Relaxed structures: AgIn2SbTe2

In AgIn2SbTe2, every Ag atom was replaced by Li, Na or Au. Each began in the structure of AgIn2SbTe2, and the atoms and the lattice relaxed within its symmetry.

AgIn2SbTe2 (I-4m2), relaxed in rVV10 (our DFT code):
{"group": "I-4m2", "cell": {"a": 4.677, "c": 19.673}, "sites": [["Ag", "2a", 0, 0, 0], ["In", "4e", 0, 0, 0.3342], ["Sb", "2c", 0, 0.5, 0.25], ["Te", "4f", 0, 0.5, 0.5793]]}

AgIn2SbTe2 (I-4m2), relaxed in LAK (VASP):
{"group": "I-4m2", "cell": {"a": 4.7, "c": 20.022}, "sites": [["Ag", "2a", 0, 0, 0], ["In", "4e", 0, 0, 0.3333], ["Sb", "2c", 0, 0.5, 0.25], ["Te", "4f", 0, 0.5, 0.582]]}

AgIn2SbTe2 (I-4m2), relaxed in TM (VASP):
{"group": "I-4m2", "cell": {"a": 4.568, "c": 19.335}, "sites": [["Ag", "2a", 0, 0, 0], ["In", "4e", 0, 0, 0.334], ["Sb", "2c", 0, 0.5, 0.25], ["Te", "4f", 0, 0.5, 0.5797]]}

AgIn2SbTe2 (I-4m2), relaxed in HSE06 (our DFT code):
{"group": "I-4m2", "cell": {"a": 4.586, "c": 19.707}, "sites": [["Ag", "2a", 0, 0, 0], ["In", "4e", 0, 0, 0.3332], ["Sb", "2c", 0, 0.5, 0.25], ["Te", "4f", 0, 0.5, 0.5819]]}

AgIn2SbTe2 (I-4m2), relaxed in CAM-B3LYP (our DFT code):
{"group": "I-4m2", "cell": {"a": 4.579, "c": 19.838}, "sites": [["Ag", "2a", 0, 0, 0], ["In", "4e", 0, 0, 0.3323], ["Sb", "2c", 0, 0.5, 0.25], ["Te", "4f", 0, 0.5, 0.5839]]}

AgIn2SbTe2 (I-4m2), relaxed in rev-vdW-DF2 (CP2K):
{"group": "I-4m2", "cell": {"a": 4.663, "c": 19.709}, "sites": [["Ag", "2a", 0, 0, 0], ["In", "4e", 0, 0, 0.3341], ["Sb", "2c", 0, 0.5, 0.25], ["Te", "4f", 0, 0.5, 0.5796]]}

LiIn2SbTe2 (I-4m2), relaxed in PBEsol (VASP):
{"group": "I-4m2", "cell": {"a": 4.555, "c": 19.126}, "sites": [["In", "4e", 0, 0, 0.3354], ["Li", "2a", 0, 0, 0], ["Sb", "2c", 0, 0.5, 0.25], ["Te", "4f", 0, 0.5, 0.5773]]}

LiIn2SbTe2 (I-4m2), relaxed in LAK (VASP):
{"group": "I-4m2", "cell": {"a": 4.659, "c": 19.762}, "sites": [["In", "4e", 0, 0, 0.3351], ["Li", "2a", 0, 0, 0], ["Sb", "2c", 0, 0.5, 0.25], ["Te", "4f", 0, 0.5, 0.5786]]}

LiIn2SbTe2 (I-4m2), relaxed in TM (VASP):
{"group": "I-4m2", "cell": {"a": 4.538, "c": 19.165}, "sites": [["In", "4e", 0, 0, 0.3355], ["Li", "2a", 0, 0, 0], ["Sb", "2c", 0, 0.5, 0.25], ["Te", "4f", 0, 0.5, 0.5772]]}

LiIn2SbTe2 (I-4m2), relaxed in CAM-B3LYP (our DFT code):
{"group": "I-4m2", "cell": {"a": 4.552, "c": 19.571}, "sites": [["In", "4e", 0, 0, 0.3339], ["Li", "2a", 0, 0, 0], ["Sb", "2c", 0, 0.5, 0.25], ["Te", "4f", 0, 0.5, 0.5808]]}

LiIn2SbTe2 (I-4m2), relaxed in rev-vdW-DF2 (CP2K):
{"group": "I-4m2", "cell": {"a": 4.624, "c": 19.33}, "sites": [["In", "4e", 0, 0, 0.3364], ["Li", "2a", 0, 0, 0], ["Sb", "2c", 0, 0.5, 0.25], ["Te", "4f", 0, 0.5, 0.5755]]}

NaIn2SbTe2 (I-4m2), relaxed in PBEsol (VASP):
{"group": "I-4m2", "cell": {"a": 4.57, "c": 21.235}, "sites": [["In", "4e", 0, 0, 0.3267], ["Na", "2a", 0, 0, 0], ["Sb", "2c", 0, 0.5, 0.25], ["Te", "4f", 0, 0.5, 0.5954]]}

NaIn2SbTe2 (I-4m2), relaxed in LAK (VASP):
{"group": "I-4m2", "cell": {"a": 4.69, "c": 21.291}, "sites": [["In", "4e", 0, 0, 0.3286], ["Na", "2a", 0, 0, 0], ["Sb", "2c", 0, 0.5, 0.25], ["Te", "4f", 0, 0.5, 0.5924]]}

NaIn2SbTe2 (I-4m2), relaxed in TM (VASP):
{"group": "I-4m2", "cell": {"a": 4.562, "c": 21.159}, "sites": [["In", "4e", 0, 0, 0.3268], ["Na", "2a", 0, 0, 0], ["Sb", "2c", 0, 0.5, 0.25], ["Te", "4f", 0, 0.5, 0.5948]]}

NaIn2SbTe2 (I-4m2), relaxed in HSE06 (our DFT code):
{"group": "I-4m2", "cell": {"a": 4.587, "c": 21.378}, "sites": [["In", "4e", 0, 0, 0.3266], ["Na", "2a", 0, 0, 0], ["Sb", "2c", 0, 0.5, 0.25], ["Te", "4f", 0, 0.5, 0.5959]]}

NaIn2SbTe2 (I-4m2), relaxed in CAM-B3LYP (our DFT code):
{"group": "I-4m2", "cell": {"a": 4.584, "c": 21.252}, "sites": [["In", "4e", 0, 0, 0.3267], ["Na", "2a", 0, 0, 0], ["Sb", "2c", 0, 0.5, 0.25], ["Te", "4f", 0, 0.5, 0.5956]]}

NaIn2SbTe2 (I-4m2), relaxed in rev-vdW-DF2 (CP2K):
{"group": "I-4m2", "cell": {"a": 4.652, "c": 21.27}, "sites": [["In", "4e", 0, 0, 0.3282], ["Na", "2a", 0, 0, 0], ["Sb", "2c", 0, 0.5, 0.25], ["Te", "4f", 0, 0.5, 0.5928]]}

AuIn2SbTe2 (I-4m2), relaxed in PBEsol (VASP):
{"group": "I-4m2", "cell": {"a": 4.58, "c": 19.073}, "sites": [["Au", "2a", 0, 0, 0], ["In", "4e", 0, 0, 0.3353], ["Sb", "2c", 0, 0.5, 0.25], ["Te", "4f", 0, 0.5, 0.576]]}

AuIn2SbTe2 (I-4m2), relaxed in rVV10 (our DFT code):
{"group": "I-4m2", "cell": {"a": 4.686, "c": 19.466}, "sites": [["Au", "2a", 0, 0, 0], ["In", "4e", 0, 0, 0.3349], ["Sb", "2c", 0, 0.5, 0.25], ["Te", "4f", 0, 0.5, 0.5769]]}

AuIn2SbTe2 (I-4m2), relaxed in LAK (VASP):
{"group": "I-4m2", "cell": {"a": 4.685, "c": 19.754}, "sites": [["Au", "2a", 0, 0, 0], ["In", "4e", 0, 0, 0.335], ["Sb", "2c", 0, 0.5, 0.25], ["Te", "4f", 0, 0.5, 0.5776]]}

AuIn2SbTe2 (I-4m2), relaxed in TM (VASP):
{"group": "I-4m2", "cell": {"a": 4.575, "c": 19.065}, "sites": [["Au", "2a", 0, 0, 0], ["In", "4e", 0, 0, 0.3352], ["Sb", "2c", 0, 0.5, 0.25], ["Te", "4f", 0, 0.5, 0.5767]]}

AuIn2SbTe2 (I-4m2), relaxed in HSE06 (our DFT code):
{"group": "I-4m2", "cell": {"a": 4.583, "c": 19.393}, "sites": [["Au", "2a", 0, 0, 0], ["In", "4e", 0, 0, 0.3348], ["Sb", "2c", 0, 0.5, 0.25], ["Te", "4f", 0, 0.5, 0.5781]]}

AuIn2SbTe2 (I-4m2), relaxed in CAM-B3LYP (our DFT code):
{"group": "I-4m2", "cell": {"a": 4.576, "c": 19.503}, "sites": [["Au", "2a", 0, 0, 0], ["In", "4e", 0, 0, 0.3337], ["Sb", "2c", 0, 0.5, 0.25], ["Te", "4f", 0, 0.5, 0.5806]]}

AuIn2SbTe2 (I-4m2), relaxed in rev-vdW-DF2 (CP2K):
{"group": "I-4m2", "cell": {"a": 4.665, "c": 19.463}, "sites": [["Au", "2a", 0, 0, 0], ["In", "4e", 0, 0, 0.3352], ["Sb", "2c", 0, 0.5, 0.25], ["Te", "4f", 0, 0.5, 0.5767]]}

AuIn2SbTe2 (I-4m2), held on the lattice of AgIn2SbTe2, relaxed in r2SCAN (our DFT code):
{"group": "I-4m2", "cell": {"a": 4.601, "c": 19.57}, "sites": [["Au", "2a", 0, 0, 0], ["In", "4e", 0, 0, 0.3349], ["Sb", "2c", 0, 0.5, 0.25], ["Te", "4f", 0, 0.5, 0.5776]]}

AuIn2SbTe2 (I-4m2), held on the lattice of AgIn2SbTe2, relaxed in PBEsol (VASP):
{"group": "I-4m2", "cell": {"a": 4.579, "c": 19.241}, "sites": [["Au", "2a", 0, 0, 0], ["In", "4e", 0, 0, 0.3353], ["Sb", "2c", 0, 0.5, 0.25], ["Te", "4f", 0, 0.5, 0.5761]]}

AuIn2SbTe2 (I-4m2), held on the lattice of AgIn2SbTe2, relaxed in LAK (VASP):
{"group": "I-4m2", "cell": {"a": 4.7, "c": 20.023}, "sites": [["Au", "2a", 0, 0, 0], ["In", "4e", 0, 0, 0.3349], ["Sb", "2c", 0, 0.5, 0.25], ["Te", "4f", 0, 0.5, 0.5778]]}

AuIn2SbTe2 (I-4m2), held on the lattice of AgIn2SbTe2, relaxed in TM (VASP):
{"group": "I-4m2", "cell": {"a": 4.568, "c": 19.338}, "sites": [["Au", "2a", 0, 0, 0], ["In", "4e", 0, 0, 0.335], ["Sb", "2c", 0, 0.5, 0.25], ["Te", "4f", 0, 0.5, 0.577]]}

AuIn2SbTe2 (I-4m2), held on the lattice of AgIn2SbTe2, relaxed in HSE06 (our DFT code):
{"group": "I-4m2", "cell": {"a": 4.586, "c": 19.703}, "sites": [["Au", "2a", 0, 0, 0], ["In", "4e", 0, 0, 0.3347], ["Sb", "2c", 0, 0.5, 0.25], ["Te", "4f", 0, 0.5, 0.5784]]}

AuIn2SbTe2 (I-4m2), held on the lattice of AgIn2SbTe2, relaxed in CAM-B3LYP (our DFT code):
{"group": "I-4m2", "cell": {"a": 4.579, "c": 19.844}, "sites": [["Au", "2a", 0, 0, 0], ["In", "4e", 0, 0, 0.3336], ["Sb", "2c", 0, 0.5, 0.25], ["Te", "4f", 0, 0.5, 0.581]]}

AuIn2SbTe2 (I-4m2), held on the lattice of AgIn2SbTe2, relaxed in rev-vdW-DF2 (CP2K):
{"group": "I-4m2", "cell": {"a": 4.663, "c": 19.709}, "sites": [["Au", "2a", 0, 0, 0], ["In", "4e", 0, 0, 0.3352], ["Sb", "2c", 0, 0.5, 0.25], ["Te", "4f", 0, 0.5, 0.5768]]}
